Relaxed structures from a DFT study of CH3CH2CH2C adsorbed on Al-terminated RuAl(100)

They can include metastable forms and reference structures, such as a clean host or a free molecule. Learned potentials proposed many of the starting structures, and made any amorphous part.

A slab (Al48C4H7Ru36), relaxed in rev-vdW-DF2 with the first 48 atoms held:
95
Lattice="10.7907 0 0 -4.1503 9.9606 0 0 0 27.5" pbc="T T F"
Al 0 0 6
Al 4.15 0.83 6
Al 8.3 1.66 6
Al 1.66 2.49 6
Al 5.81 3.32 6
Al -0.83 4.15 6
Al 3.32 4.98 6
Al 7.471 5.81 6
Al 0.83 6.64 6
Al 4.98 7.471 6
Al -1.66 8.3 6
Al 2.49 9.131 6
Ru 2.075 0.415 7.496
Ru 6.225 1.245 7.496
Ru -0.415 2.075 7.496
Ru 3.735 2.905 7.496
Ru 7.886 3.735 7.496
Ru 1.245 4.565 7.496
Ru 5.395 5.395 7.496
Ru -1.245 6.225 7.496
Ru 2.905 7.056 7.496
Ru 7.055 7.886 7.496
Ru 0.415 8.716 7.496
Ru 4.565 9.546 7.496
Al 0 0 8.993
Al 4.15 0.83 8.993
Al 8.3 1.66 8.993
Al 1.66 2.49 8.993
Al 5.81 3.32 8.993
Al -0.83 4.15 8.993
Al 3.32 4.98 8.993
Al 7.471 5.81 8.993
Al 0.83 6.64 8.993
Al 4.98 7.471 8.993
Al -1.66 8.3 8.993
Al 2.49 9.131 8.993
Ru 2.075 0.415 10.489
Ru 6.225 1.245 10.489
Ru -0.415 2.075 10.489
Ru 3.735 2.905 10.489
Ru 7.886 3.735 10.489
Ru 1.245 4.565 10.489
Ru 5.395 5.395 10.489
Ru -1.245 6.225 10.489
Ru 2.905 7.056 10.489
Ru 7.055 7.886 10.489
Ru 0.415 8.716 10.489
Ru 4.565 9.546 10.489
Al -0.002 0.017 11.964
Al 4.144 0.828 11.973
Al 8.298 1.665 11.97
Al 1.663 2.478 11.976
Al 5.81 3.327 11.974
Al -0.83 4.157 11.967
Al 3.333 4.983 11.977
Al 7.472 5.798 11.985
Al 0.824 6.638 11.967
Al 4.963 7.465 11.965
Al -1.648 8.303 11.985
Al 2.485 9.131 11.97
Ru 7.05 7.889 13.439
Ru 6.224 1.246 13.523
Ru -0.414 2.071 13.522
Ru 3.74 2.902 13.528
Ru 7.886 3.751 13.536
Ru 1.252 4.561 13.542
Ru -1.25 6.229 13.503
Ru 2.909 7.057 13.523
Ru 0.401 8.709 13.536
Ru 4.554 9.553 13.536
Ru 2.075 0.389 13.568
Ru 5.421 5.406 13.57
Al 4.156 0.822 14.801
Al 8.299 1.683 14.793
Al 1.66 2.483 14.792
Al 5.82 3.318 14.801
Al -0.839 4.155 14.776
Al 3.328 4.983 14.792
Al 0.822 6.647 14.779
Al 5.008 7.485 14.783
Al 2.469 9.123 14.793
Al 6.638 9.93 14.782
Al 7.483 5.851 14.964
Al -1.694 8.277 14.96
C -1.722 6.547 15.886
H -0.769 4.871 16.986
C -0.874 6 17
H 0.212 6.334 16.956
C -1.375 6.372 18.401
H -2.411 6.005 18.496
H -1.431 7.473 18.457
H 0.532 6.196 19.444
H -0.454 4.718 19.484
C -0.499 5.818 19.522
H -0.885 6.102 20.511

A slab (Al48C4H7Ru36), relaxed in rev-vdW-DF2 with the first 48 atoms held:
95
Lattice="10.7907 0 0 -4.1503 9.9606 0 0 0 27.5" pbc="T T F"
Al 0 0 6
Al 4.15 0.83 6
Al 8.3 1.66 6
Al 1.66 2.49 6
Al 5.81 3.32 6
Al -0.83 4.15 6
Al 3.32 4.98 6
Al 7.471 5.81 6
Al 0.83 6.64 6
Al 4.98 7.471 6
Al -1.66 8.3 6
Al 2.49 9.131 6
Ru 2.075 0.415 7.496
Ru 6.225 1.245 7.496
Ru -0.415 2.075 7.496
Ru 3.735 2.905 7.496
Ru 7.886 3.735 7.496
Ru 1.245 4.565 7.496
Ru 5.395 5.395 7.496
Ru -1.245 6.225 7.496
Ru 2.905 7.056 7.496
Ru 7.055 7.886 7.496
Ru 0.415 8.716 7.496
Ru 4.565 9.546 7.496
Al 0 0 8.993
Al 4.15 0.83 8.993
Al 8.3 1.66 8.993
Al 1.66 2.49 8.993
Al 5.81 3.32 8.993
Al -0.83 4.15 8.993
Al 3.32 4.98 8.993
Al 7.471 5.81 8.993
Al 0.83 6.64 8.993
Al 4.98 7.471 8.993
Al -1.66 8.3 8.993
Al 2.49 9.131 8.993
Ru 2.075 0.415 10.489
Ru 6.225 1.245 10.489
Ru -0.415 2.075 10.489
Ru 3.735 2.905 10.489
Ru 7.886 3.735 10.489
Ru 1.245 4.565 10.489
Ru 5.395 5.395 10.489
Ru -1.245 6.225 10.489
Ru 2.905 7.056 10.489
Ru 7.055 7.886 10.489
Ru 0.415 8.716 10.489
Ru 4.565 9.546 10.489
Al 0.012 0.003 11.984
Al 4.146 0.831 11.97
Al 8.299 1.678 11.965
Al 1.654 2.488 11.973
Al 5.808 3.325 11.97
Al -0.827 4.138 11.977
Al 3.32 4.987 11.974
Al 7.471 5.816 11.967
Al 0.843 6.643 11.977
Al 4.982 7.458 11.984
Al -1.665 8.298 11.967
Al 2.473 9.125 11.964
Ru 4.559 9.549 13.438
Ru 2.062 0.408 13.534
Ru 6.215 1.252 13.537
Ru 3.734 2.906 13.523
Ru 7.886 3.731 13.522
Ru 1.25 4.562 13.528
Ru 5.397 5.411 13.537
Ru -1.238 6.221 13.543
Ru 7.05 7.887 13.501
Ru 0.419 8.717 13.522
Ru -0.415 2.048 13.569
Ru 2.93 7.066 13.569
Al 4.128 0.823 14.793
Al 8.298 1.63 14.784
Al 1.666 2.482 14.801
Al 5.809 3.343 14.793
Al -0.83 4.142 14.793
Al 3.33 4.978 14.801
Al 7.462 5.815 14.78
Al 0.837 6.643 14.792
Al -1.668 8.308 14.777
Al 2.517 9.145 14.784
Al 4.99 7.511 14.961
Al 6.609 9.934 14.953
C 6.575 8.208 15.885
H 7.521 6.516 16.963
C 7.407 7.644 17.004
H -2.303 7.991 16.987
H 10.306 0.031 18.043
C 6.873 7.968 18.41
H 5.855 7.548 18.488
H -2.945 9.91 18.592
C 6.845 9.463 18.717
H 7.498 7.446 19.155
H 6.521 9.647 19.751

A slab (Al48C4H7Ru36), relaxed in rev-vdW-DF2 with the first 48 atoms held:
95
Lattice="10.7907 0 0 -4.1503 9.9606 0 0 0 27.5" pbc="T T F"
Al 0 0 6
Al 4.15 0.83 6
Al 8.3 1.66 6
Al 1.66 2.49 6
Al 5.81 3.32 6
Al -0.83 4.15 6
Al 3.32 4.98 6
Al 7.471 5.81 6
Al 0.83 6.64 6
Al 4.98 7.471 6
Al -1.66 8.3 6
Al 2.49 9.131 6
Ru 2.075 0.415 7.496
Ru 6.225 1.245 7.496
Ru -0.415 2.075 7.496
Ru 3.735 2.905 7.496
Ru 7.886 3.735 7.496
Ru 1.245 4.565 7.496
Ru 5.395 5.395 7.496
Ru -1.245 6.225 7.496
Ru 2.905 7.056 7.496
Ru 7.055 7.886 7.496
Ru 0.415 8.716 7.496
Ru 4.565 9.546 7.496
Al 0 0 8.993
Al 4.15 0.83 8.993
Al 8.3 1.66 8.993
Al 1.66 2.49 8.993
Al 5.81 3.32 8.993
Al -0.83 4.15 8.993
Al 3.32 4.98 8.993
Al 7.471 5.81 8.993
Al 0.83 6.64 8.993
Al 4.98 7.471 8.993
Al -1.66 8.3 8.993
Al 2.49 9.131 8.993
Ru 2.075 0.415 10.489
Ru 6.225 1.245 10.489
Ru -0.415 2.075 10.489
Ru 3.735 2.905 10.489
Ru 7.886 3.735 10.489
Ru 1.245 4.565 10.489
Ru 5.395 5.395 10.489
Ru -1.245 6.225 10.489
Ru 2.905 7.056 10.489
Ru 7.055 7.886 10.489
Ru 0.415 8.716 10.489
Ru 4.565 9.546 10.489
Al -0.004 0.011 11.98
Al 4.148 0.829 11.966
Al 8.312 1.647 11.964
Al 1.654 2.488 11.975
Al 5.793 3.326 11.964
Al -0.816 4.149 11.985
Al 3.331 4.981 11.98
Al 7.463 5.823 11.985
Al 0.825 6.639 11.966
Al 4.981 7.464 11.975
Al -1.659 8.295 11.966
Al 2.49 9.129 11.966
Ru 7.885 3.735 13.437
Ru 2.074 0.42 13.519
Ru 6.224 1.243 13.513
Ru 3.74 2.903 13.533
Ru 1.237 4.565 13.537
Ru -1.25 6.218 13.494
Ru 2.91 7.057 13.518
Ru 7.058 7.878 13.536
Ru 0.415 8.716 13.545
Ru 4.561 9.55 13.533
Ru -0.423 2.099 13.578
Ru 5.42 5.398 13.578
Al 4.149 0.829 14.796
Al 8.283 1.693 14.784
Al 1.665 2.498 14.805
Al 5.847 3.317 14.783
Al 3.312 4.981 14.79
Al 0.822 6.627 14.775
Al 4.986 7.478 14.805
Al -1.67 8.288 14.776
Al 2.489 9.129 14.796
Al -4.146 9.954 14.79
Al -0.872 4.166 14.963
Al 7.5 5.778 14.961
C -1.558 5.759 15.887
C -1.005 6.597 17.008
H 0.124 6.705 16.99
H -1.34 7.681 16.98
C -1.367 6.072 18.403
H -1 5.034 18.477
H -2.467 6.015 18.465
C -0.804 6.927 19.535
H 0.295 6.973 19.49
H -1.183 7.96 19.479
H -1.082 6.523 20.519

A slab (Al48C4H7Ru36), relaxed in rev-vdW-DF2 with the first 48 atoms held:
95
Lattice="10.7907 0 0 -4.1503 9.9606 0 0 0 27.5" pbc="T T F"
Al 0 0 6
Al 4.15 0.83 6
Al 8.3 1.66 6
Al 1.66 2.49 6
Al 5.81 3.32 6
Al -0.83 4.15 6
Al 3.32 4.98 6
Al 7.471 5.81 6
Al 0.83 6.64 6
Al 4.98 7.471 6
Al -1.66 8.3 6
Al 2.49 9.131 6
Ru 2.075 0.415 7.496
Ru 6.225 1.245 7.496
Ru -0.415 2.075 7.496
Ru 3.735 2.905 7.496
Ru 7.886 3.735 7.496
Ru 1.245 4.565 7.496
Ru 5.395 5.395 7.496
Ru -1.245 6.225 7.496
Ru 2.905 7.056 7.496
Ru 7.055 7.886 7.496
Ru 0.415 8.716 7.496
Ru 4.565 9.546 7.496
Al 0 0 8.993
Al 4.15 0.83 8.993
Al 8.3 1.66 8.993
Al 1.66 2.49 8.993
Al 5.81 3.32 8.993
Al -0.83 4.15 8.993
Al 3.32 4.98 8.993
Al 7.471 5.81 8.993
Al 0.83 6.64 8.993
Al 4.98 7.471 8.993
Al -1.66 8.3 8.993
Al 2.49 9.131 8.993
Ru 2.075 0.415 10.489
Ru 6.225 1.245 10.489
Ru -0.415 2.075 10.489
Ru 3.735 2.905 10.489
Ru 7.886 3.735 10.489
Ru 1.245 4.565 10.489
Ru 5.395 5.395 10.489
Ru -1.245 6.225 10.489
Ru 2.905 7.056 10.489
Ru 7.055 7.886 10.489
Ru 0.415 8.716 10.489
Ru 4.565 9.546 10.489
Al 4.148 0.835 11.97
Al 8.303 1.647 11.976
Al 1.66 2.496 11.974
Al 5.81 3.326 11.967
Al -0.817 4.152 11.976
Al 3.322 4.968 11.985
Al 7.465 5.808 11.967
Al 0.814 6.635 11.964
Al 4.992 7.473 11.985
Al -1.665 8.301 11.97
Al 2.489 9.148 11.965
Al 6.634 9.959 11.974
Ru 2.9 7.059 13.439
Ru 2.074 0.416 13.523
Ru 6.226 1.241 13.522
Ru -0.41 2.072 13.527
Ru 3.736 2.921 13.536
Ru 7.893 3.73 13.541
Ru 5.39 5.399 13.503
Ru -1.241 6.227 13.522
Ru 7.042 7.879 13.536
Ru 0.404 8.723 13.536
Ru 1.27 4.575 13.569
Ru 4.566 9.518 13.569
Al 4.149 0.853 14.793
Al 8.301 1.652 14.792
Al 1.67 2.488 14.801
Al 5.802 3.324 14.777
Al -0.823 4.153 14.792
Al 7.463 5.817 14.775
Al 0.858 6.654 14.783
Al -1.681 8.293 14.793
Al 2.488 9.1 14.783
Al -4.144 9.953 14.801
Al 3.33 5.021 14.962
Al 4.948 7.445 14.963
C 4.917 5.713 15.888
H 5.866 4.015 16.955
C 5.756 5.145 16.997
H 6.839 5.484 16.973
C 5.235 5.469 18.402
H 4.197 5.099 18.469
H 5.178 6.567 18.496
H 6.139 3.777 19.441
C 6.095 4.875 19.516
H 7.127 5.254 19.466
H 5.695 5.125 20.509

A slab (Al48C4H7Ru36), relaxed in rev-vdW-DF2 with the first 48 atoms held:
95
Lattice="10.7907 0 0 -4.1503 9.9606 0 0 0 27.5" pbc="T T F"
Al 0 0 6
Al 4.15 0.83 6
Al 8.3 1.66 6
Al 1.66 2.49 6
Al 5.81 3.32 6
Al -0.83 4.15 6
Al 3.32 4.98 6
Al 7.471 5.81 6
Al 0.83 6.64 6
Al 4.98 7.471 6
Al -1.66 8.3 6
Al 2.49 9.131 6
Ru 2.075 0.415 7.496
Ru 6.225 1.245 7.496
Ru -0.415 2.075 7.496
Ru 3.735 2.905 7.496
Ru 7.886 3.735 7.496
Ru 1.245 4.565 7.496
Ru 5.395 5.395 7.496
Ru -1.245 6.225 7.496
Ru 2.905 7.056 7.496
Ru 7.055 7.886 7.496
Ru 0.415 8.716 7.496
Ru 4.565 9.546 7.496
Al 0 0 8.993
Al 4.15 0.83 8.993
Al 8.3 1.66 8.993
Al 1.66 2.49 8.993
Al 5.81 3.32 8.993
Al -0.83 4.15 8.993
Al 3.32 4.98 8.993
Al 7.471 5.81 8.993
Al 0.83 6.64 8.993
Al 4.98 7.471 8.993
Al -1.66 8.3 8.993
Al 2.49 9.131 8.993
Ru 2.075 0.415 10.489
Ru 6.225 1.245 10.489
Ru -0.415 2.075 10.489
Ru 3.735 2.905 10.489
Ru 7.886 3.735 10.489
Ru 1.245 4.565 10.489
Ru 5.395 5.395 10.489
Ru -1.245 6.225 10.489
Ru 2.905 7.056 10.489
Ru 7.055 7.886 10.489
Ru 0.415 8.716 10.489
Ru 4.565 9.546 10.489
Al 4.146 0.833 11.947
Al 5.809 3.323 11.941
Al 7.474 5.808 11.947
Al -1.663 8.301 11.94
Al 8.307 1.627 11.969
Al 1.656 2.494 11.956
Al -0.824 4.147 11.955
Al 3.315 5.011 11.97
Al 0.864 6.647 11.97
Al 4.965 7.48 12.004
Al 2.505 9.12 11.985
Al 6.611 9.955 11.968
Ru 2.069 0.418 13.504
Ru 6.211 1.274 13.5
Ru -0.419 2.069 13.519
Ru 3.73 2.909 13.505
Ru 7.891 3.729 13.5
Ru 1.251 4.573 13.519
Ru 5.407 5.376 13.503
Ru -1.237 6.223 13.501
Ru 7.078 7.882 13.5
Ru 0.382 8.717 13.499
Ru 2.945 7.115 13.708
Ru 4.527 9.489 13.696
Al 4.117 0.852 14.765
Al 8.289 1.691 14.77
Al 1.655 2.494 14.779
Al 5.81 3.325 14.775
Al -0.824 4.146 14.777
Al 3.335 4.95 14.777
Al 7.515 5.782 14.763
Al 0.796 6.64 14.774
Al -1.665 8.3 14.774
Al 2.268 9.278 14.828
Al -4.119 9.958 14.77
Al 5.267 7.282 14.96
C 3.787 8.276 15.521
C 3.345 8.584 16.964
H 2.423 9.231 17.066
H 8.894 0.23 17.297
H 3.046 7.634 17.446
H 5.309 8.605 17.832
C 4.422 9.265 17.812
H 7.245 0.315 19.213
C 3.958 9.592 19.229
H 8.906 0.116 19.809
H 3.655 8.682 19.768
